Relaxed point defects in Nb3AlC (Cmcm)

Each is one defect in a periodic cell, named by the atoms that it adds and removes. Nearby atoms may have rearranged, and its site needn't be the most stable one. Unless it was free, the lattice is the bulk crystal's, which may come from another functional.

One interstitial He atom (Al10C10HeNb30), relaxed in r2SCAN with the lattice free:
51
Lattice="0 -0.0005 8.5535 8.0807 -5.4714 0.0003 16.1614 0 0" pbc="T T T"
Nb 17.778 -1.471 0.253
Nb 4.814 -1.413 0.375
Nb 8.065 -1.444 0.376
Nb 11.329 -1.444 0.376
Nb 14.58 -1.413 0.375
Nb 14.545 -4.973 2.12
Nb 17.778 -5.017 2.12
Nb 21.011 -4.973 2.12
Nb 7.986 -4.809 2.12
Nb 11.408 -4.809 2.12
Al 16.173 -2.823 2.119
Al 19.382 -2.823 2.119
Al 6.395 -2.719 2.119
Al 9.697 -2.745 2.119
Al 12.999 -2.719 2.119
He 1.616 -0.473 2.118
Nb 4.814 -1.414 3.863
Nb 8.065 -1.444 3.862
Nb 11.329 -1.444 3.862
Nb 14.579 -1.414 3.863
Nb 17.778 -1.472 3.985
C 8.098 -5.437 4.243
C 11.296 -5.437 4.243
C 14.537 -5.465 4.26
C 21.019 -5.465 4.26
C 9.697 -0.013 4.264
Nb 6.45 -4.009 4.639
Nb 12.944 -4.009 4.639
Nb 9.697 -3.988 4.662
Nb 16.17 -4.041 4.659
Nb 19.385 -4.041 4.659
Al 4.835 -2.666 6.396
Al 8.055 -2.678 6.396
Al 11.339 -2.678 6.396
Al 14.558 -2.666 6.396
Al 17.778 -2.69 6.396
Nb 3.224 -0.465 6.396
Nb 6.451 -0.494 6.396
Nb 9.697 -0.531 6.396
Nb 12.942 -0.494 6.396
Nb 16.17 -0.465 6.396
Nb 9.697 -3.988 8.13
Nb 16.17 -4.04 8.134
Nb 19.385 -4.04 8.134
Nb 6.45 -4.009 8.153
Nb 12.944 -4.009 8.153
C 14.537 -5.465 8.533
C 21.019 -5.465 8.533
C 8.098 -5.437 8.55
C 11.296 -5.437 8.55
C 9.697 -0.013 8.528

One interstitial H atom (Al14C14HNb42), relaxed in r2SCAN with the lattice free:
71
Lattice="0 0 8.5191 11.4111 5.4262 0 22.8223 21.705 0" pbc="T T T"
Nb 6.52 3.985 0.4
Nb 11.415 9.411 0.4
Nb 14.673 9.393 0.38
Nb 16.306 14.836 0.397
Nb 19.568 14.841 0.391
Nb 24.451 20.262 0.397
Nb 32.601 25.693 0.391
Al 4.91 2.617 2.125
Nb 8.148 5.918 2.125
Nb 11.404 5.903 2.125
Al 13.026 8.044 2.125
Al 9.782 8.074 2.125
H 14.673 10.293 2.125
Nb 13.022 11.382 2.125
Nb 16.325 11.382 2.125
Al 14.673 13.509 2.125
Al 17.953 13.52 2.125
Nb 17.943 16.755 2.125
Nb 21.199 16.77 2.125
Al 22.804 18.946 2.125
Nb 26.084 22.179 2.125
Al 30.976 24.353 2.125
Nb 6.52 3.985 3.851
Nb 11.415 9.411 3.851
Nb 14.673 9.393 3.871
Nb 16.306 14.836 3.854
Nb 19.568 14.841 3.86
Nb 24.451 20.262 3.854
Nb 32.601 25.693 3.86
C 8.148 5.409 4.254
C 13.046 10.838 4.254
C 16.3 10.838 4.254
C 17.937 16.261 4.257
C 21.199 16.262 4.254
C 22.821 21.687 4.257
C 26.084 21.682 4.256
Nb 17.935 12.26 4.649
Nb 22.823 17.686 4.649
Nb 1.632 1.402 4.658
Nb 9.782 6.831 4.658
Nb 14.673 12.271 4.676
Nb 19.565 17.683 4.658
Nb 27.715 23.107 4.658
Al 3.262 2.733 6.385
Nb 8.149 4.908 6.385
Al 11.411 8.171 6.385
Nb 13.048 10.326 6.385
Nb 16.298 10.326 6.385
Al 16.315 13.6 6.385
Al 19.563 13.597 6.385
Nb 17.937 15.76 6.385
Nb 21.197 15.761 6.385
Al 21.194 19.023 6.385
Al 24.442 19.026 6.385
Nb 22.821 21.187 6.385
Nb 26.084 21.177 6.385
Al 29.347 24.45 6.385
Nb 1.632 1.402 8.112
Nb 9.782 6.831 8.112
Nb 14.673 12.271 8.094
Nb 17.935 12.26 8.121
Nb 19.565 17.683 8.112
Nb 22.823 17.686 8.121
Nb 27.715 23.107 8.112
C 8.148 5.409 8.516
C 13.046 10.838 8.516
C 16.3 10.838 8.516
C 17.937 16.261 8.513
C 21.199 16.262 8.516
C 22.821 21.687 8.513
C 26.084 21.682 8.514

One interstitial O atom (Al14C14Nb42O), relaxed in r2SCAN with the lattice free:
71
Lattice="0 0 8.5702 11.3514 5.4506 0 22.7029 21.8024 0" pbc="T T T"
C 8.101 5.454 0
C 21.094 16.355 0
Nb 14.597 9.429 0.257
Nb 6.475 4.026 0.405
Nb 11.368 9.477 0.405
Nb 16.232 14.911 0.382
Nb 19.489 14.924 0.38
Nb 24.314 20.361 0.382
Nb 32.408 25.825 0.38
Al 4.928 2.593 2.138
Nb 11.324 5.898 2.138
Nb 8.087 5.97 2.138
Al 12.915 8.044 2.138
Al 9.739 8.121 2.138
O 14.597 10.208 2.138
Nb 13 11.48 2.138
Nb 16.195 11.48 2.138
Al 14.597 13.639 2.138
Al 17.88 13.626 2.138
Nb 17.87 16.799 2.138
Nb 21.108 16.871 2.138
Al 22.666 19.076 2.138
Nb 25.949 22.273 2.138
Al 30.806 24.473 2.138
Nb 6.475 4.026 3.872
Nb 11.368 9.477 3.872
Nb 16.232 14.911 3.894
Nb 19.489 14.924 3.896
Nb 24.314 20.361 3.894
Nb 32.408 25.825 3.896
Nb 14.597 9.429 4.019
C 11.34 5.444 4.284
C 8.101 5.454 4.277
C 12.978 10.932 4.291
C 16.216 10.932 4.291
C 17.854 16.346 4.284
C 21.094 16.355 4.277
C 25.949 21.791 4.283
Nb 1.624 1.419 4.677
Nb 9.733 6.88 4.677
Nb 17.843 12.332 4.665
Nb 14.597 12.372 4.736
Nb 19.462 17.781 4.677
Nb 22.703 17.782 4.665
Nb 27.57 23.221 4.677
Al 3.246 2.715 6.423
Nb 8.095 4.965 6.423
Al 11.352 8.228 6.423
Nb 12.999 10.396 6.423
Nb 16.196 10.396 6.423
Al 16.262 13.687 6.423
Al 19.466 13.68 6.423
Nb 17.852 15.869 6.423
Nb 21.099 15.866 6.423
Al 21.08 19.131 6.423
Al 24.284 19.137 6.423
Nb 22.693 21.319 6.423
Nb 25.949 21.272 6.423
Al 29.194 24.58 6.423
Nb 14.597 12.372 8.111
Nb 1.624 1.419 8.169
Nb 9.733 6.88 8.17
Nb 17.843 12.332 8.181
Nb 19.462 17.781 8.17
Nb 22.703 17.782 8.181
Nb 27.57 23.221 8.169
C 11.34 5.444 8.562
C 12.978 10.932 8.556
C 16.216 10.932 8.556
C 17.854 16.346 8.562
C 25.949 21.791 8.564

One interstitial N atom (Al14C14NNb42), relaxed in r2SCAN with the lattice free:
71
Lattice="0 0 8.619 11.2912 5.4467 0 22.5824 21.7869 0" pbc="T T T"
C 0.007 0.005 0.002
C 8.076 5.439 -0.001
C 17.753 16.345 0.002
C 20.975 16.333 0
Nb 14.526 9.478 0.177
Nb 6.472 3.995 0.379
Nb 11.288 9.441 0.379
Nb 16.145 14.901 0.359
Nb 19.359 14.912 0.401
Nb 24.198 20.347 0.359
Nb 32.274 25.806 0.401
Al 4.792 2.711 2.15
Nb 8.057 5.951 2.15
Nb 11.306 5.951 2.15
Al 9.676 8.119 2.15
Al 12.968 8.158 2.15
N 14.526 9.772 2.15
Nb 12.982 11.292 2.15
Nb 16.069 11.292 2.15
Al 14.526 13.567 2.15
Al 17.726 13.561 2.15
Nb 17.745 16.844 2.15
Nb 20.994 16.845 2.15
Al 22.617 19.008 2.15
Nb 25.817 22.188 2.15
Al 30.666 24.459 2.15
Nb 6.472 3.995 3.921
Nb 11.288 9.441 3.921
Nb 16.145 14.901 3.942
Nb 19.359 14.912 3.9
Nb 24.198 20.347 3.942
Nb 32.274 25.806 3.9
Nb 14.526 9.478 4.124
C 0.007 0.005 4.299
C 8.076 5.439 4.301
C 12.893 10.919 4.325
C 16.158 10.919 4.325
C 17.753 16.345 4.299
C 20.975 16.333 4.301
C 25.817 21.777 4.312
Nb 1.631 1.442 4.65
Nb 27.42 23.229 4.65
Nb 9.689 6.885 4.694
Nb 17.76 12.319 4.673
Nb 14.526 12.367 4.749
Nb 19.362 17.778 4.694
Nb 22.582 17.766 4.673
Al 3.234 2.681 6.46
Nb 8.078 4.957 6.46
Al 11.302 8.21 6.46
Nb 12.897 10.417 6.46
Nb 16.154 10.417 6.46
Al 16.19 13.667 6.46
Al 19.352 13.67 6.46
Nb 17.751 15.883 6.46
Nb 20.973 15.85 6.46
Al 20.99 19.116 6.46
Al 24.152 19.113 6.46
Nb 22.591 21.33 6.46
Nb 25.817 21.257 6.46
Al 29.04 24.55 6.46
Nb 9.689 6.885 8.226
Nb 17.76 12.319 8.246
Nb 14.526 12.367 8.171
Nb 19.362 17.778 8.226
Nb 22.582 17.766 8.246
Nb 1.631 1.442 8.27
Nb 27.42 23.229 8.27
C 12.893 10.919 8.595
C 16.158 10.919 8.595
C 25.817 21.777 8.607

One interstitial B atom (Al14BC14Nb42), relaxed in r2SCAN with the lattice free:
71
Lattice="0 0.0351 8.5343 11.4084 5.4581 0.022 22.8168 21.8324 0.0878" pbc="T T T"
C 13.04 10.948 0.059
Nb 6.507 4.028 0.391
Nb 11.42 9.506 0.421
Nb 14.659 9.506 0.421
Nb 16.311 14.936 0.431
Nb 19.572 14.944 0.435
Nb 24.448 20.396 0.47
Nb 32.585 25.853 0.475
Al 4.875 2.677 2.136
Nb 11.405 5.93 2.117
Nb 8.148 5.963 2.127
Al 13.04 8.107 2.143
Al 9.796 8.135 2.158
Nb 16.298 11.43 2.163
Nb 13.04 11.476 2.164
Al 14.694 13.613 2.166
Al 17.95 13.598 2.165
Nb 17.931 16.879 2.17
Nb 21.19 16.888 2.185
Al 22.794 19.071 2.188
Nb 26.083 22.305 2.183
Al 30.947 24.514 2.209
Nb 6.509 4.058 3.854
Nb 11.422 9.541 3.902
Nb 14.658 9.541 3.902
Nb 16.325 14.941 3.895
Nb 19.57 14.974 3.898
Nb 24.448 20.387 3.9
Nb 32.571 25.858 3.939
C 8.145 5.468 4.267
C 16.312 10.948 4.298
C 13.04 11.035 4.274
C 17.934 16.384 4.311
C 21.176 16.406 4.32
C 22.752 21.777 4.314
C 26.144 21.777 4.314
Nb 1.631 1.243 4.636
Nb 9.762 6.865 4.671
Nb 14.685 12.382 4.7
Nb 17.936 12.357 4.706
Nb 19.552 17.815 4.728
Nb 22.802 17.84 4.722
Nb 27.726 23.239 4.737
B 13.04 8.715 5.283
Al 3.335 2.82 6.402
Nb 8.141 4.974 6.407
Al 11.336 8.278 6.424
Nb 16.306 10.482 6.438
Al 16.322 13.719 6.434
Al 19.573 13.73 6.425
Nb 13.04 10.558 6.454
Nb 17.939 15.89 6.451
Nb 21.182 15.94 6.46
Al 21.165 19.177 6.456
Al 24.448 19.167 6.466
Nb 22.809 21.324 6.472
Nb 26.087 21.324 6.472
Al 29.323 24.646 6.469
Nb 1.631 1.462 8.109
Nb 9.779 6.916 8.15
Nb 14.69 12.411 8.191
Nb 17.94 12.383 8.166
Nb 19.548 17.841 8.188
Nb 22.798 17.869 8.213
Nb 27.709 23.29 8.216
C 8.145 5.487 8.533
C 16.3 10.961 8.569
C 17.935 16.403 8.577
C 21.187 16.419 8.591
C 22.814 21.859 8.588
C 26.082 21.859 8.588

One interstitial F atom (Al14C14FNb42), relaxed in r2SCAN with the lattice free:
71
Lattice="0 0 8.5571 11.3645 5.4563 0 22.7289 21.8251 0" pbc="T T T"
Nb 14.629 9.393 0.197
Nb 6.481 4.032 0.412
Nb 11.413 9.489 0.412
Nb 16.276 14.913 0.383
Nb 19.54 14.937 0.351
Nb 24.347 20.369 0.383
Nb 32.447 25.85 0.351
Al 4.926 2.574 2.122
Nb 11.347 5.903 2.122
Nb 8.121 5.974 2.122
Al 12.968 8.031 2.122
Al 9.768 8.13 2.122
F 14.629 10.288 2.122
Nb 12.936 11.603 2.122
Nb 16.323 11.603 2.122
Al 14.629 13.656 2.122
Al 17.968 13.675 2.122
Nb 17.912 16.815 2.122
Nb 21.137 16.887 2.122
Al 22.656 19.131 2.122
Nb 25.994 22.264 2.122
Al 30.855 24.499 2.122
Nb 6.481 4.032 3.833
Nb 11.413 9.489 3.833
Nb 16.276 14.913 3.862
Nb 19.54 14.937 3.894
Nb 24.347 20.369 3.862
Nb 32.447 25.85 3.894
Nb 14.629 9.393 4.048
C 13.021 10.929 4.248
C 16.237 10.929 4.248
C 8.118 5.458 4.258
C 17.895 16.354 4.266
C 21.14 16.37 4.258
C 22.728 21.811 4.266
C 25.994 21.794 4.267
Nb 17.879 12.344 4.634
Nb 22.744 17.8 4.634
Nb 1.644 1.402 4.666
Nb 9.759 6.885 4.659
Nb 14.629 12.368 4.706
Nb 19.499 17.797 4.659
Nb 27.615 23.228 4.666
Al 3.265 2.698 6.401
Nb 8.115 4.961 6.401
Al 11.382 8.232 6.401
Nb 13.035 10.395 6.401
Nb 16.224 10.395 6.401
Al 16.294 13.686 6.401
Al 19.504 13.685 6.401
Nb 17.892 15.871 6.401
Nb 21.144 15.873 6.401
Al 21.119 19.142 6.401
Al 24.329 19.142 6.401
Nb 22.731 21.328 6.401
Nb 25.994 21.274 6.401
Al 29.241 24.601 6.401
Nb 1.644 1.402 8.136
Nb 9.759 6.885 8.143
Nb 14.629 12.368 8.096
Nb 19.499 17.797 8.143
Nb 27.615 23.228 8.136
Nb 17.879 12.344 8.168
Nb 22.744 17.8 8.168
C 8.118 5.458 8.544
C 17.895 16.354 8.536
C 21.14 16.37 8.544
C 22.728 21.811 8.536
C 25.994 21.794 8.535
C 13.021 10.929 8.554
C 16.237 10.929 8.554

One interstitial Li atom (Al14C14LiNb42), relaxed in r2SCAN with the lattice free:
71
Lattice="0 0.0373 8.5423 11.4534 5.4463 0.0232 22.9067 21.7853 0.0929" pbc="T T T"
C 13.09 10.907 0.14
Nb 6.54 4.015 0.359
Nb 16.368 14.895 0.431
Nb 19.64 14.908 0.406
Nb 11.455 9.47 0.461
Nb 14.725 9.47 0.461
Nb 24.543 20.359 0.478
Nb 32.718 25.787 0.478
Al 4.954 2.635 2.108
Nb 8.175 5.916 2.12
Nb 11.442 5.914 2.116
Al 9.772 8.081 2.131
Al 13.09 8.082 2.21
Nb 16.396 11.438 2.156
Nb 13.09 11.457 2.196
Al 14.745 13.583 2.17
Al 18.038 13.578 2.16
Nb 18.005 16.809 2.167
Nb 21.237 16.884 2.179
Al 22.888 19.029 2.193
Nb 26.191 22.253 2.186
Al 31.048 24.471 2.207
Nb 11.329 9.598 3.705
Nb 14.85 9.598 3.705
Nb 6.555 4.049 3.874
Nb 16.382 14.896 3.901
Nb 19.625 14.941 3.921
Nb 24.543 20.323 3.91
Nb 32.705 25.789 3.948
C 8.186 5.457 4.267
C 13.09 10.86 4.347
C 16.412 10.948 4.315
C 17.993 16.35 4.314
C 21.221 16.394 4.338
C 22.854 21.719 4.316
C 26.232 21.719 4.316
Nb 1.636 1.182 4.658
Nb 9.812 6.848 4.655
Nb 14.737 12.332 4.724
Nb 18.026 12.34 4.705
Nb 19.607 17.786 4.728
Nb 22.896 17.779 4.747
Nb 27.821 23.187 4.725
Li 13.09 8.915 5.008
Al 3.336 2.791 6.406
Nb 8.179 4.945 6.403
Al 11.39 8.237 6.429
Nb 16.372 10.449 6.448
Al 16.377 13.668 6.441
Al 19.665 13.692 6.426
Nb 18.001 15.837 6.45
Nb 21.261 15.896 6.471
Al 21.256 19.114 6.464
Al 24.543 19.109 6.48
Nb 22.891 21.264 6.486
Nb 26.196 21.264 6.486
Al 29.421 24.585 6.472
Nb 13.09 10.612 6.571
Nb 1.636 1.469 8.119
Nb 9.815 6.892 8.153
Nb 14.747 12.376 8.198
Nb 18.018 12.354 8.161
Nb 19.615 17.8 8.184
Nb 22.886 17.822 8.221
Nb 27.818 23.231 8.223
C 8.18 5.469 8.528
C 16.367 10.933 8.584
C 18 16.362 8.575
C 21.266 16.38 8.608
C 22.905 21.811 8.594
C 26.181 21.811 8.594

One interstitial Be atom (Al14BeC14Nb42), relaxed in r2SCAN with the lattice free:
71
Lattice="0 0.0483 8.5471 11.4585 5.431 0.0301 22.9171 21.724 0.1203" pbc="T T T"
C 16.378 10.867 0.062
C 21.275 16.298 0.092
C 13.097 10.888 0.186
Nb 6.551 4.007 0.369
Nb 19.643 14.869 0.429
Nb 11.458 9.444 0.478
Nb 14.736 9.444 0.478
Nb 16.371 14.859 0.462
Nb 24.555 20.304 0.509
Nb 32.74 25.721 0.522
Al 4.97 2.64 2.115
Nb 8.179 5.908 2.132
Nb 11.447 5.922 2.132
Al 9.766 8.071 2.145
Al 13.097 8.066 2.201
Nb 13.097 11.406 2.245
Nb 16.397 11.397 2.182
Al 14.746 13.544 2.203
Al 18.039 13.545 2.188
Nb 18.015 16.77 2.192
Nb 21.256 16.828 2.212
Al 22.907 18.975 2.233
Nb 26.205 22.215 2.222
Al 31.072 24.407 2.248
Nb 11.343 9.526 3.76
Nb 14.851 9.526 3.76
Nb 6.564 4.047 3.887
Nb 16.382 14.866 3.924
Nb 19.63 14.909 3.947
Nb 24.555 20.288 3.95
Nb 32.729 25.728 3.984
C 8.194 5.451 4.282
C 16.416 10.91 4.339
C 18 16.313 4.342
C 13.097 10.779 4.4
C 21.236 16.341 4.369
C 22.87 21.68 4.354
C 26.241 21.68 4.354
Nb 1.638 1.254 4.634
Nb 9.808 6.842 4.681
Nb 14.742 12.288 4.746
Nb 18.025 12.31 4.733
Nb 19.627 17.741 4.763
Nb 22.911 17.719 4.776
Nb 27.844 23.135 4.771
Be 13.097 8.947 5.047
Al 3.298 2.813 6.395
Nb 8.19 4.947 6.422
Al 11.438 8.244 6.425
Al 19.662 13.667 6.449
Nb 16.383 10.425 6.479
Al 16.372 13.645 6.464
Nb 18.004 15.809 6.483
Nb 21.27 15.856 6.509
Al 21.28 19.076 6.494
Al 24.555 19.069 6.512
Nb 22.914 21.242 6.519
Nb 26.197 21.242 6.519
Al 29.449 24.529 6.509
Nb 13.097 10.57 6.615
Nb 1.638 1.482 8.152
Nb 9.826 6.899 8.155
Nb 18.022 12.335 8.186
Nb 14.755 12.359 8.235
Nb 19.631 17.766 8.216
Nb 27.827 23.192 8.245
Nb 22.898 17.79 8.266
C 8.191 5.476 8.545
C 18.003 16.338 8.605
C 22.916 21.769 8.636
C 26.195 21.769 8.636

One interstitial Cl atom (Al14C14ClNb42), relaxed in r2SCAN with the lattice free:
71
Lattice="0 0.0077 8.5738 11.4129 5.468 0.0049 22.8258 21.872 0.0196" pbc="T T T"
Nb 6.526 4.06 0.379
Nb 11.41 9.494 0.406
Nb 14.701 9.538 0.366
Nb 16.294 14.996 0.389
Nb 19.532 15.006 0.371
Nb 24.444 20.474 0.37
Nb 32.615 25.942 0.375
Nb 11.41 6.258 1.876
Al 4.891 2.704 2.116
Nb 8.154 5.969 2.109
Al 9.682 8.236 2.119
Al 13.139 8.236 2.119
Nb 13.051 11.425 2.133
Nb 16.312 11.465 2.13
Al 14.67 13.632 2.115
Al 17.93 13.64 2.126
Nb 17.922 16.933 2.135
Nb 21.182 16.893 2.138
Al 22.823 19.074 2.109
Nb 26.08 22.373 2.124
Al 30.977 24.568 2.125
Nb 11.41 9.506 3.821
Nb 6.52 4.052 3.859
Nb 14.708 9.531 3.894
Nb 16.3 14.988 3.868
Nb 19.526 14.999 3.899
Nb 24.504 20.328 3.951
Nb 32.555 25.796 3.956
Cl 11.41 5.649 4.088
C 8.136 5.479 4.241
C 13.1 10.909 4.265
C 16.319 10.965 4.268
C 17.915 16.433 4.273
C 21.134 16.377 4.269
C 26.098 21.883 4.256
Nb 1.792 1.585 4.695
Nb 9.616 7.053 4.7
Nb 14.679 12.397 4.679
Nb 17.921 12.388 4.654
Nb 22.823 17.697 4.704
Nb 19.555 17.865 4.684
Nb 27.725 23.324 4.664
C 22.823 19.652 5.351
Al 3.361 2.851 6.432
Nb 8.143 4.99 6.397
Al 11.41 8.275 6.406
Nb 13.056 10.427 6.42
Nb 16.329 10.506 6.415
Al 16.319 13.749 6.42
Al 19.46 13.787 6.442
Nb 21.177 15.895 6.425
Nb 17.904 15.974 6.42
Nb 26.09 21.394 6.412
Al 29.328 24.685 6.429
Al 21.169 19.213 6.467
Al 24.478 19.213 6.467
Nb 22.823 21.478 6.48
Nb 1.682 1.525 8.133
Nb 9.726 6.993 8.138
Nb 14.664 12.394 8.16
Nb 17.914 12.391 8.186
Nb 22.823 17.817 8.219
Nb 19.57 17.862 8.165
Nb 27.733 23.327 8.196
C 8.147 5.509 8.527
C 11.41 5.541 8.499
C 26.087 21.913 8.542
C 13.053 10.944 8.56
C 16.312 10.969 8.563
C 17.922 16.437 8.568
C 21.18 16.412 8.565

One interstitial P atom (Al14C14Nb42P), relaxed in r2SCAN with the lattice free:
71
Lattice="0 -0.0033 8.5562 11.4158 5.4833 -0.0021 22.8317 21.9333 -0.0085" pbc="T T T"
C 8.133 5.468 0.018
C 16.327 10.945 0.02
C 13.062 10.981 0.032
C 17.919 16.429 0.018
C 21.184 16.464 0.03
C 26.113 21.918 0.011
P 22.831 21.798 0.099
Nb 6.491 4.027 0.409
Nb 14.673 9.529 0.417
Nb 16.339 14.994 0.404
Nb 19.573 15.013 0.414
Nb 24.636 20.354 0.446
Nb 32.442 25.837 0.444
Nb 11.415 9.612 0.474
Al 22.831 19.146 2.14
Al 4.874 2.673 2.164
Nb 8.161 5.972 2.165
Al 9.797 8.146 2.156
Al 13.034 8.146 2.156
Nb 16.346 11.434 2.158
Nb 13.076 11.527 2.153
Al 14.787 13.612 2.186
Al 17.956 13.639 2.16
Nb 17.9 16.917 2.156
Nb 21.17 17.01 2.15
Nb 26.085 22.422 2.159
Al 30.875 24.579 2.182
Nb 11.415 5.96 2.341
Nb 11.415 9.588 3.839
Nb 6.501 4.032 3.921
Nb 14.67 9.528 3.891
Nb 16.329 14.998 3.917
Nb 19.576 15.011 3.889
Nb 24.516 20.436 3.853
Nb 32.561 25.92 3.851
C 8.155 5.455 4.3
C 16.319 10.941 4.295
C 13.054 10.975 4.274
C 17.927 16.425 4.293
C 21.192 16.458 4.272
C 22.831 21.795 4.283
C 26.091 21.905 4.294
Nb 14.728 12.379 4.654
Nb 17.969 12.383 4.678
Nb 19.518 17.863 4.652
Nb 22.831 17.896 4.724
Nb 27.693 23.35 4.674
Nb 1.565 1.382 4.854
Nb 9.849 6.865 4.852
Nb 22.831 21.105 6.311
Al 3.302 2.835 6.418
Nb 8.119 4.936 6.435
Al 11.415 8.624 6.432
Nb 16.342 10.459 6.436
Nb 13.112 10.575 6.434
Al 16.332 13.716 6.432
Al 19.528 13.801 6.413
Nb 17.904 15.942 6.434
Nb 21.134 16.059 6.432
Al 21.075 19.124 6.425
Al 24.587 19.124 6.425
Nb 26.127 21.386 6.428
Al 29.33 24.683 6.428
C 11.415 6.735 6.462
Nb 1.651 1.463 8.028
Nb 9.763 6.946 8.026
Nb 22.831 17.888 8.123
Nb 14.73 12.383 8.222
Nb 17.957 12.392 8.19
Nb 19.516 17.866 8.22
Nb 27.705 23.359 8.186
